Relaxed point defects in B14As3P11 (P3m1)

Each is one defect in a periodic cell, named by the atoms that it adds and removes. Nearby atoms may have rearranged, and its site needn't be the most stable one. Unless it was free, the lattice is the bulk crystal's, which may come from another functional.

One interstitial H atom (As27B126HP99, atomic moments summing to 0.6 μB), loosely relaxed in r2SCAN+rVV10:
253
Lattice="9.6736 0 0 4.8368 8.3776 0 0 0 37.4586" pbc="T T T"
As 3.224 1.857 2.069
As 6.449 1.858 2.073
As 9.674 1.86 2.072
As 8.061 4.649 2.068
As 4.836 4.652 2.073
As 11.287 4.653 2.068
As 6.451 7.442 2.072
As 9.676 7.442 2.067
As 12.901 7.445 2.073
B 1.613 0.928 2.804
B 4.837 0.926 2.802
B 8.064 0.93 2.806
B 3.224 3.721 2.802
B 6.45 3.721 2.804
B 9.677 3.725 2.8
B 4.84 6.514 2.807
B 8.068 6.511 2.8
B 11.29 6.515 2.804
As 1.615 0.928 4.872
As 4.837 0.924 4.872
As 8.064 0.931 4.877
As 3.222 3.72 4.872
As 6.449 3.719 4.874
As 9.677 3.727 4.869
As 4.842 6.511 4.878
As 8.069 6.509 4.869
As 11.292 6.517 4.876
B 3.23 1.861 5.611
B 6.442 1.858 5.607
B 9.678 1.87 5.6
B 4.834 4.643 5.608
B 8.061 4.649 5.61
B 11.286 4.655 5.612
B 6.462 7.441 5.6
B 9.677 7.44 5.612
B 12.904 7.445 5.61
As 3.193 1.842 7.663
As 6.396 1.856 7.669
As 9.623 1.898 7.654
As 4.81 4.611 7.67
As 8.051 4.647 7.679
As 11.284 4.663 7.68
As 6.459 7.385 7.655
As 9.683 7.437 7.68
As 12.915 7.453 7.674
B 4.786 0.916 8.44
B 8.012 0.949 8.414
B 3.191 3.686 8.438
B 6.433 3.712 8.429
B 9.67 3.736 8.432
B 4.834 6.463 8.415
B 8.074 6.505 8.432
B 11.304 6.524 8.431
B 1.287 0.741 8.611
H 0.29 0.174 9.166
P 4.851 0.936 10.4
P 8.088 0.938 10.376
P 3.237 3.73 10.399
P 6.456 3.725 10.39
P 9.683 3.73 10.395
P 4.858 6.53 10.378
P 8.074 6.52 10.395
P 11.3 6.523 10.391
P 1.66 0.956 10.47
B 6.467 1.861 11.048
B 4.847 4.666 11.049
B 12.911 7.452 11.039
B 3.267 1.883 11.08
B 9.696 1.875 11.073
B 8.067 4.656 11.05
B 11.294 4.659 11.05
B 9.684 7.449 11.051
B 6.472 7.455 11.073
P 6.46 1.865 13.031
P 9.681 1.873 13.045
P 4.846 4.661 13.032
P 8.07 4.659 13.034
P 11.297 4.66 13.033
P 6.463 7.447 13.045
P 9.685 7.452 13.033
P 12.912 7.454 13.025
P 3.243 1.872 13.051
B 1.626 0.94 13.699
B 4.853 0.938 13.7
B 8.074 0.939 13.693
B 3.238 3.735 13.699
B 6.46 3.73 13.69
B 9.686 3.735 13.697
B 4.849 6.523 13.693
B 8.077 6.522 13.697
B 11.302 6.526 13.689
P 1.624 0.939 15.679
P 4.85 0.938 15.679
P 8.072 0.938 15.674
P 3.237 3.734 15.679
P 6.46 3.731 15.673
P 9.684 3.733 15.676
P 4.848 6.524 15.675
P 8.074 6.522 15.677
P 11.298 6.525 15.672
B 3.234 1.868 16.336
B 6.458 1.867 16.336
B 9.681 1.868 16.334
B 4.846 4.66 16.336
B 8.069 4.659 16.335
B 11.294 4.661 16.334
B 6.458 7.451 16.334
B 9.683 7.451 16.334
B 12.907 7.452 16.333
P 3.233 1.868 18.317
P 6.457 1.868 18.317
P 9.682 1.868 18.315
P 4.845 4.661 18.317
P 8.069 4.661 18.316
P 11.294 4.662 18.315
P 6.457 7.454 18.315
P 9.682 7.453 18.315
P 12.906 7.453 18.314
B 1.623 0.94 18.976
B 4.848 0.94 18.975
B 8.073 0.94 18.974
B 3.235 3.733 18.975
B 6.46 3.733 18.975
B 9.685 3.733 18.974
B 4.848 6.526 18.975
B 8.072 6.525 18.974
B 11.297 6.525 18.974
P 1.622 0.94 20.957
P 4.846 0.94 20.956
P 8.071 0.94 20.955
P 3.234 3.732 20.956
P 6.458 3.732 20.955
P 9.683 3.732 20.955
P 4.846 6.524 20.956
P 8.071 6.524 20.955
P 11.295 6.524 20.955
B 3.231 1.868 21.616
B 6.456 1.868 21.616
B 9.68 1.868 21.615
B 4.844 4.66 21.616
B 8.068 4.66 21.615
B 11.292 4.66 21.614
B 6.456 7.452 21.615
B 9.68 7.452 21.615
B 12.905 7.453 21.614
P 3.232 1.868 23.597
P 6.457 1.868 23.597
P 9.682 1.868 23.596
P 4.844 4.661 23.597
P 8.069 4.661 23.596
P 11.294 4.661 23.595
P 6.457 7.454 23.596
P 9.681 7.454 23.596
P 12.906 7.454 23.595
B 1.623 0.94 24.256
B 4.847 0.94 24.256
B 8.072 0.94 24.255
B 3.235 3.733 24.256
B 6.46 3.733 24.255
B 9.684 3.733 24.254
B 4.847 6.526 24.255
B 8.072 6.526 24.255
B 11.297 6.525 24.255
P 1.622 0.939 26.237
P 4.846 0.939 26.237
P 8.07 0.939 26.236
P 3.234 3.731 26.237
P 6.458 3.731 26.236
P 9.683 3.731 26.236
P 4.846 6.523 26.236
P 8.071 6.524 26.236
P 11.295 6.524 26.236
B 3.231 1.867 26.896
B 6.455 1.867 26.896
B 9.68 1.867 26.895
B 4.843 4.659 26.896
B 8.068 4.659 26.895
B 11.292 4.659 26.895
B 6.455 7.451 26.895
B 9.68 7.452 26.895
B 12.904 7.452 26.895
P 3.231 1.866 28.877
P 6.456 1.866 28.877
P 9.681 1.866 28.876
P 4.844 4.659 28.877
P 8.068 4.659 28.876
P 11.293 4.659 28.876
P 6.456 7.451 28.876
P 9.681 7.451 28.876
P 12.905 7.451 28.876
B 1.622 0.938 29.535
B 4.847 0.938 29.535
B 8.071 0.938 29.535
B 3.234 3.731 29.535
B 6.459 3.73 29.535
B 9.683 3.73 29.534
B 4.847 6.523 29.535
B 8.071 6.523 29.534
B 11.296 6.523 29.534
P 1.62 0.935 31.516
P 4.844 0.935 31.516
P 8.069 0.935 31.516
P 3.232 3.728 31.516
P 6.457 3.728 31.516
P 9.681 3.728 31.515
P 4.844 6.52 31.516
P 8.069 6.52 31.515
P 11.293 6.52 31.515
B 3.229 1.863 32.175
B 6.453 1.863 32.174
B 9.678 1.863 32.174
B 4.841 4.655 32.174
B 8.066 4.656 32.173
B 11.29 4.655 32.174
B 6.453 7.448 32.174
B 9.678 7.448 32.174
B 12.903 7.448 32.173
P 3.229 1.862 34.156
P 6.454 1.862 34.155
P 9.678 1.862 34.154
P 4.842 4.655 34.155
P 8.066 4.655 34.154
P 11.291 4.655 34.155
P 6.453 7.447 34.154
P 9.679 7.448 34.155
P 12.904 7.448 34.154
B 1.619 0.933 34.813
B 4.845 0.934 34.813
B 8.069 0.934 34.813
B 3.232 3.727 34.813
B 6.457 3.726 34.813
B 9.681 3.726 34.812
B 4.844 6.519 34.814
B 8.069 6.519 34.812
B 11.294 6.519 34.812
P 1.617 0.93 36.798
P 4.842 0.931 36.797
P 8.066 0.931 36.798
P 3.23 3.723 36.797
P 6.454 3.723 36.798
P 9.679 3.723 36.796
P 4.842 6.516 36.799
P 8.066 6.515 36.796
P 11.291 6.516 36.796
B 3.226 1.858 37.438
B 6.451 1.858 37.44
B 9.675 1.859 37.439
B 4.838 4.651 37.44
B 8.063 4.651 37.437
B 11.288 4.652 37.437
B 6.452 7.443 37.44
B 9.676 7.443 37.437
B 12.9 7.444 37.44

One interstitial H atom (As60B280HP220, charge +1), relaxed in r2SCAN+rVV10:
561
Lattice="-6.4491 -11.1702 0 12.8982 -5.5851 0 1.6123 -8.3776 37.4586" pbc="T T T"
B 3.227 -14.887 -0.002
B -1.609 -12.095 -0.004
B 1.614 -12.094 -0.003
B 4.839 -12.094 -0.004
B 8.064 -12.094 -0.004
B -3.224 -9.303 -0.002
B 0.002 -9.302 -0.002
B 3.227 -9.303 -0.002
B 6.452 -9.303 -0.002
B 9.677 -9.303 -0.002
B -1.609 -6.51 -0.002
B 1.615 -6.511 -0.002
B 4.84 -6.511 -0.002
B 8.065 -6.51 -0.002
B 11.289 -6.51 -0.003
B 0.004 -3.718 -0.002
B 6.452 -3.717 -0.002
As 3.227 -14.887 2.089
As 6.452 -14.887 2.087
As -4.831 -12.097 2.087
As -1.604 -12.095 2.086
As 1.618 -12.094 2.088
As 4.841 -12.094 2.087
As 8.069 -12.092 2.086
As -3.221 -9.303 2.091
As 0.005 -9.303 2.088
As 3.228 -9.303 2.088
As 6.453 -9.303 2.089
As 9.679 -9.302 2.089
As -1.606 -6.51 2.089
As 1.619 -6.512 2.089
As 4.843 -6.511 2.089
As 8.067 -6.51 2.089
As 11.292 -6.51 2.088
As 0.005 -3.72 2.089
As 3.23 -3.721 2.087
As 6.453 -3.718 2.089
B 4.84 -15.818 2.821
B -3.217 -13.028 2.816
B 0.006 -13.027 2.822
B 3.23 -13.025 2.822
B 6.455 -13.024 2.816
B -4.836 -10.236 2.822
B -1.608 -10.235 2.821
B 1.617 -10.234 2.823
B 4.841 -10.233 2.823
B 8.066 -10.232 2.823
B -3.22 -7.441 2.821
B 0.006 -7.442 2.823
B 3.231 -7.442 2.824
B 6.455 -7.442 2.824
B 9.68 -7.441 2.823
B 1.618 -4.651 2.823
B 4.842 -4.65 2.824
B -1.608 -4.649 2.823
B 8.066 -4.649 2.824
B 0.006 -1.858 2.821
As 4.835 -15.815 4.89
As -3.209 -13.033 4.883
As 0.008 -13.027 4.892
As 3.227 -13.022 4.891
As 6.453 -13.01 4.883
As -4.831 -10.233 4.894
As -1.604 -10.237 4.89
As 1.616 -10.232 4.893
As 4.841 -10.228 4.893
As 8.067 -10.227 4.894
As -3.222 -7.437 4.89
As 0.005 -7.441 4.893
As 3.229 -7.441 4.893
As 6.454 -7.439 4.894
As 9.678 -7.439 4.893
As 1.618 -4.65 4.892
As -1.607 -4.65 4.893
As 4.844 -4.65 4.894
As 8.064 -4.646 4.893
As 0.003 -1.861 4.891
B 0.004 -14.886 5.631
B 3.225 -14.882 5.627
B 6.452 -14.875 5.609
B -4.824 -12.101 5.613
B -1.605 -12.098 5.628
B 1.617 -12.093 5.63
B 4.839 -12.09 5.626
B 8.066 -12.089 5.628
B -3.22 -9.302 5.615
B 0.003 -9.302 5.629
B 3.227 -9.301 5.63
B 6.454 -9.3 5.63
B 9.682 -9.299 5.629
B -1.608 -6.512 5.628
B 1.617 -6.511 5.629
B 4.841 -6.51 5.629
B 8.067 -6.508 5.629
B 11.294 -6.506 5.623
B 0.006 -3.721 5.628
B 3.231 -3.72 5.627
As 0.003 -14.889 7.698
As 3.206 -14.88 7.693
As 6.364 -14.771 7.664
As -4.775 -12.217 7.671
As -1.586 -12.1 7.696
As 1.621 -12.091 7.697
As 4.832 -12.079 7.694
As 8.078 -12.071 7.695
As -3.229 -9.307 7.67
As -0.007 -9.301 7.696
As 3.222 -9.3 7.696
As 6.454 -9.297 7.697
As 9.684 -9.293 7.696
As -1.613 -6.523 7.694
As 1.617 -6.515 7.696
As 4.844 -6.514 7.695
As 8.072 -6.508 7.696
As 11.301 -6.502 7.688
As -0.004 -3.74 7.694
As 3.234 -3.738 7.695
H 7.047 -16.37 8.105
B 4.82 -15.802 8.445
B 3.23 -13.022 8.45
B 9.665 -13.038 8.449
B -1.625 -10.24 8.447
B 1.608 -10.232 8.447
B 11.28 -10.246 8.449
B 12.906 -7.464 8.445
B 0.002 -7.442 8.448
B 3.23 -7.441 8.448
B 6.459 -7.438 8.448
B 9.689 -7.432 8.448
B 1.615 -4.654 8.448
B 1.61 -15.821 8.451
B 8.085 -15.822 8.494
B -3.164 -13.053 8.474
B 0.019 -13.029 8.451
B 6.466 -12.964 8.477
B 4.84 -10.222 8.451
B 8.071 -10.216 8.45
B 4.848 -4.657 8.452
P 6.455 -18.616 10.408
P 1.616 -15.817 10.41
P 4.839 -15.812 10.409
P 8.069 -15.819 10.44
P -3.21 -13.034 10.425
P 0.01 -13.026 10.411
P 3.23 -13.023 10.409
P 6.454 -13.012 10.427
P 9.675 -13.027 10.41
P -1.609 -10.236 10.408
P 1.615 -10.232 10.407
P 4.84 -10.228 10.41
P 8.067 -10.227 10.41
P 11.288 -10.236 10.408
P 0.005 -7.44 10.408
P 3.23 -7.44 10.408
P 6.456 -7.439 10.408
P 9.681 -7.438 10.407
P 1.616 -4.65 10.408
P 4.843 -4.651 10.411
B 4.843 -17.678 11.063
B 0.005 -14.887 11.071
B 3.227 -14.883 11.069
B 6.45 -14.88 11.069
B -4.829 -12.103 11.071
B -1.602 -12.095 11.073
B 1.618 -12.092 11.069
B 4.837 -12.087 11.073
B 8.07 -12.088 11.073
B -3.214 -9.3 11.073
B 0.003 -9.301 11.066
B 3.227 -9.3 11.068
B 6.454 -9.298 11.069
B 9.68 -9.299 11.068
B -1.609 -6.512 11.067
B 1.617 -6.51 11.068
B 4.842 -6.511 11.069
B 8.068 -6.508 11.068
B 0.004 -3.721 11.068
B 3.23 -3.725 11.073
P 4.842 -17.678 13.047
P 3.228 -14.886 13.05
P 1.617 -12.093 13.049
P 11.29 -12.095 13.048
P 0.004 -9.302 13.047
P 3.228 -9.301 13.048
P 6.453 -9.301 13.049
P 9.678 -9.301 13.048
P 12.902 -9.303 13.049
P 1.617 -6.51 13.048
P 4.842 -6.51 13.049
P 8.066 -6.509 13.048
P 8.066 -17.682 13.052
P -3.22 -14.891 13.052
P 0.005 -14.887 13.05
P 6.452 -14.885 13.052
P 9.679 -14.886 13.054
P -1.605 -12.094 13.052
P 4.839 -12.092 13.052
P 8.067 -12.091 13.053
B 6.452 -18.612 13.707
B -1.607 -15.82 13.709
B 1.616 -15.819 13.708
B 4.84 -15.818 13.707
B 8.065 -15.819 13.707
B -3.218 -13.028 13.708
B 0.006 -13.026 13.709
B 3.228 -13.025 13.709
B 6.453 -13.023 13.707
B 9.678 -13.025 13.71
B -1.607 -10.233 13.71
B 1.616 -10.233 13.707
B 4.84 -10.231 13.708
B 8.066 -10.231 13.708
B 11.289 -10.234 13.707
B 0.004 -7.441 13.707
B 3.229 -7.441 13.707
B 6.454 -7.44 13.708
B 9.678 -7.44 13.706
B 1.616 -4.65 13.708
P 6.452 -18.612 15.688
P -1.608 -15.82 15.689
P 1.615 -15.819 15.689
P 4.839 -15.818 15.689
P 8.064 -15.819 15.689
P -3.221 -13.027 15.689
P 0.003 -13.027 15.69
P 3.227 -13.026 15.689
P 6.452 -13.025 15.688
P 9.677 -13.026 15.69
P -1.609 -10.233 15.69
P 1.615 -10.233 15.688
P 4.84 -10.233 15.689
P 8.065 -10.233 15.689
P 11.289 -10.234 15.688
P 0.003 -7.441 15.688
P 3.228 -7.441 15.688
P 6.453 -7.441 15.688
P 9.677 -7.441 15.688
P 1.616 -4.649 15.689
B 1.616 -17.681 16.347
B 4.84 -17.68 16.346
B 8.064 -17.681 16.346
B -3.221 -14.888 16.347
B 0.003 -14.888 16.348
B 3.227 -14.887 16.347
B 6.451 -14.887 16.346
B 9.676 -14.887 16.348
B -1.609 -12.095 16.347
B 1.615 -12.094 16.347
B 4.839 -12.094 16.346
B 8.064 -12.094 16.347
B 11.289 -12.095 16.347
B 0.003 -9.302 16.347
B 3.227 -9.302 16.347
B 6.452 -9.302 16.347
B 9.677 -9.303 16.347
B 12.901 -9.303 16.347
B 1.615 -6.511 16.347
B 4.84 -6.511 16.347
P 6.452 -20.474 18.328
P 1.615 -17.681 18.328
P 4.839 -17.681 18.327
P 8.063 -17.681 18.327
P -3.222 -14.889 18.327
P 0.003 -14.889 18.329
P 3.227 -14.888 18.328
P 6.451 -14.888 18.327
P 9.675 -14.888 18.329
P -1.61 -12.096 18.328
P 1.614 -12.096 18.328
P 4.838 -12.096 18.327
P 8.064 -12.096 18.328
P 11.288 -12.096 18.328
P 0.002 -9.303 18.328
P 3.227 -9.304 18.327
P 6.452 -9.304 18.328
P 9.677 -9.304 18.328
P 1.615 -6.511 18.327
P 4.84 -6.511 18.328
B 3.227 -18.613 18.986
B 6.451 -18.613 18.986
B -1.61 -15.821 18.986
B 1.615 -15.82 18.987
B 4.839 -15.82 18.986
B 8.063 -15.82 18.986
B -3.222 -13.028 18.986
B 0.002 -13.027 18.987
B 3.226 -13.027 18.986
B 6.451 -13.027 18.986
B 9.676 -13.027 18.987
B -1.61 -10.235 18.987
B 1.615 -10.234 18.986
B 4.839 -10.235 18.986
B 8.064 -10.235 18.986
B 11.289 -10.235 18.986
B 0.003 -7.442 18.986
B 3.227 -7.443 18.986
B 6.452 -7.443 18.986
B 1.615 -4.65 18.986
P 3.226 -18.613 20.967
P 6.451 -18.613 20.967
P -4.835 -15.821 20.967
P -1.611 -15.821 20.967
P 1.614 -15.821 20.968
P 4.838 -15.82 20.967
P 8.062 -15.82 20.967
P -3.223 -13.028 20.967
P 0.001 -13.028 20.968
P 3.226 -13.028 20.967
P 6.451 -13.028 20.967
P 9.675 -13.028 20.968
P -1.611 -10.235 20.968
P 1.613 -10.235 20.967
P 4.838 -10.235 20.967
P 8.063 -10.235 20.967
P 11.287 -10.236 20.967
P 0.002 -7.443 20.967
P 3.227 -7.443 20.967
P 6.451 -7.443 20.967
B 6.451 -20.474 21.626
B -1.61 -17.682 21.626
B 1.614 -17.682 21.626
B 4.838 -17.682 21.626
B 8.063 -17.682 21.625
B -3.223 -14.889 21.625
B 0.001 -14.889 21.626
B 3.226 -14.889 21.626
B 6.45 -14.889 21.625
B 9.674 -14.889 21.626
B -1.611 -12.097 21.626
B 1.613 -12.097 21.626
B 4.838 -12.097 21.625
B 8.063 -12.097 21.626
B 11.287 -12.097 21.626
B 0.001 -9.304 21.626
B 3.226 -9.304 21.626
B 6.451 -9.304 21.626
B 9.675 -9.304 21.626
B 1.614 -6.512 21.626
P 6.45 -20.475 23.607
P -1.611 -17.682 23.607
P 1.613 -17.682 23.608
P 4.837 -17.682 23.607
P 8.062 -17.682 23.607
P -3.224 -14.89 23.607
P 0.001 -14.89 23.607
P 3.225 -14.89 23.607
P 6.45 -14.89 23.607
P 9.674 -14.89 23.608
P -1.612 -12.097 23.607
P 1.613 -12.097 23.607
P 4.837 -12.097 23.607
P 8.062 -12.097 23.607
P 11.287 -12.097 23.607
P 0.001 -9.305 23.607
P 3.225 -9.305 23.607
P 6.45 -9.305 23.607
P 9.675 -9.305 23.607
P 1.613 -6.512 23.607
B 0.001 -18.614 24.266
B 3.225 -18.614 24.266
B 6.45 -18.614 24.266
B -4.836 -15.821 24.266
B -1.612 -15.821 24.266
B 1.613 -15.821 24.267
B 4.837 -15.821 24.266
B 8.062 -15.821 24.266
B -3.224 -13.028 24.266
B 0 -13.028 24.266
B 3.225 -13.028 24.266
B 6.45 -13.028 24.266
B 9.674 -13.028 24.266
B -1.612 -10.236 24.266
B 1.613 -10.236 24.266
B 4.837 -10.236 24.266
B 8.062 -10.236 24.266
B 11.287 -10.236 24.266
B 0.001 -7.443 24.266
B 3.225 -7.444 24.266
P 4.837 -21.406 26.247
P 8.062 -21.406 26.247
P 0.001 -18.613 26.247
P 3.225 -18.613 26.247
P 6.449 -18.613 26.247
P 9.674 -18.613 26.247
P -1.612 -15.821 26.247
P 1.613 -15.821 26.248
P 4.837 -15.821 26.247
P 8.062 -15.821 26.247
P 11.286 -15.821 26.248
P 0 -13.028 26.247
P 3.225 -13.028 26.247
P 6.45 -13.028 26.247
P 9.674 -13.028 26.247
P 12.899 -13.028 26.247
P 1.613 -10.236 26.247
P 4.837 -10.236 26.247
P 8.062 -10.236 26.247
P 3.225 -7.443 26.247
B 3.225 -20.474 26.907
B 6.45 -20.474 26.906
B -1.612 -17.682 26.906
B 1.613 -17.682 26.907
B 4.837 -17.682 26.906
B 8.062 -17.682 26.906
B -3.224 -14.889 26.906
B 0 -14.889 26.907
B 3.225 -14.889 26.907
B 6.449 -14.889 26.906
B 9.674 -14.889 26.907
B -1.612 -12.097 26.906
B 1.613 -12.097 26.906
B 4.837 -12.097 26.906
B 8.062 -12.097 26.906
B 11.286 -12.097 26.907
B 0.001 -9.304 26.907
B 3.225 -9.304 26.906
B 6.45 -9.304 26.906
B 1.613 -6.512 26.906
P 3.225 -20.474 28.888
P 6.449 -20.474 28.887
P -4.837 -17.682 28.887
P -1.612 -17.682 28.887
P 1.613 -17.682 28.888
P 4.837 -17.682 28.887
P 8.062 -17.682 28.887
P -3.224 -14.889 28.887
P 0.001 -14.889 28.888
P 3.225 -14.889 28.888
P 6.45 -14.889 28.887
P 9.674 -14.889 28.888
P -1.612 -12.097 28.887
P 1.613 -12.097 28.887
P 4.837 -12.097 28.887
P 8.062 -12.097 28.887
P 11.286 -12.097 28.888
P 0.001 -9.304 28.888
P 3.225 -9.304 28.887
P 6.45 -9.304 28.887
B 4.837 -21.406 29.547
B 8.062 -21.405 29.546
B -3.224 -18.613 29.546
B 0 -18.613 29.547
B 3.225 -18.613 29.547
B 6.45 -18.613 29.546
B 9.674 -18.613 29.546
B -1.612 -15.82 29.547
B 1.613 -15.82 29.547
B 4.838 -15.821 29.547
B 8.062 -15.821 29.547
B 11.287 -15.82 29.547
B 0.001 -13.028 29.547
B 3.225 -13.028 29.547
B 6.45 -13.028 29.546
B 9.674 -13.028 29.547
B 12.899 -13.028 29.547
B 1.613 -10.236 29.547
B 4.837 -10.235 29.546
B 8.062 -10.235 29.547
P 4.838 -21.405 31.527
P 8.063 -21.405 31.527
P -3.223 -18.612 31.527
P 0.001 -18.612 31.528
P 3.226 -18.612 31.528
P 6.45 -18.612 31.527
P 9.675 -18.612 31.527
P -1.611 -15.82 31.527
P 1.614 -15.82 31.528
P 4.838 -15.82 31.527
P 8.063 -15.82 31.527
P 11.287 -15.82 31.528
P 0.002 -13.028 31.528
P 3.226 -13.028 31.527
P 6.451 -13.028 31.527
P 9.675 -13.028 31.528
P 12.899 -13.027 31.527
P 1.614 -10.235 31.527
P 4.838 -10.235 31.527
P 8.062 -10.235 31.528
B 8.063 -23.266 32.187
B 0.001 -20.473 32.187
B 3.226 -20.474 32.187
B 6.45 -20.473 32.187
B 9.675 -20.474 32.187
B -1.611 -17.681 32.187
B 1.613 -17.681 32.187
B 4.838 -17.681 32.187
B 8.063 -17.681 32.187
B 11.288 -17.681 32.187
B 0.001 -14.889 32.187
B 3.226 -14.889 32.187
B 6.451 -14.889 32.187
B 9.675 -14.889 32.187
B 12.9 -14.889 32.187
B 1.614 -12.096 32.187
B 4.839 -12.096 32.187
B 8.063 -12.096 32.187
B 11.287 -12.096 32.187
B 3.226 -9.303 32.186
P 8.062 -23.266 34.167
P 0.002 -20.473 34.168
P 3.226 -20.473 34.168
P 6.45 -20.473 34.167
P 9.676 -20.473 34.168
P -1.611 -17.68 34.168
P 1.614 -17.681 34.168
P 4.838 -17.681 34.168
P 8.064 -17.681 34.168
P 11.288 -17.681 34.168
P 0.002 -14.888 34.168
P 3.227 -14.889 34.168
P 6.452 -14.889 34.168
P 9.676 -14.888 34.168
P 12.9 -14.888 34.168
P 1.615 -12.096 34.168
P 4.839 -12.096 34.168
P 8.063 -12.096 34.168
P 11.287 -12.095 34.168
P 3.227 -9.303 34.167
B 1.614 -21.405 34.828
B 4.839 -21.404 34.828
B 8.063 -21.404 34.827
B -3.223 -18.612 34.827
B 0.001 -18.612 34.828
B 3.226 -18.612 34.828
B 6.451 -18.612 34.827
B 9.676 -18.612 34.828
B -1.61 -15.819 34.828
B 1.615 -15.819 34.828
B 4.839 -15.82 34.828
B 8.064 -15.82 34.828
B 11.289 -15.82 34.828
B 0.002 -13.027 34.828
B 3.227 -13.027 34.827
B 6.451 -13.028 34.827
B 9.676 -13.027 34.828
B 12.9 -13.027 34.828
B 1.615 -10.234 34.827
B 4.839 -10.235 34.827
P 6.451 -24.196 36.812
P 1.615 -21.404 36.812
P 4.839 -21.403 36.812
P 8.064 -21.403 36.811
P -3.223 -18.611 36.811
P 0.002 -18.611 36.812
P 3.227 -18.611 36.812
P 6.452 -18.611 36.812
P 9.677 -18.611 36.812
P -1.609 -15.818 36.812
P 1.615 -15.819 36.812
P 4.84 -15.819 36.812
P 8.065 -15.819 36.812
P 11.289 -15.819 36.812
P 0.003 -13.026 36.812
P 3.228 -13.028 36.812
P 6.452 -13.028 36.812
P 9.676 -13.027 36.812
P 1.615 -10.234 36.812
P 4.84 -10.234 36.811
B 8.064 -23.265 37.454
B 4.84 -12.096 37.455
B 3.228 -9.302 37.455
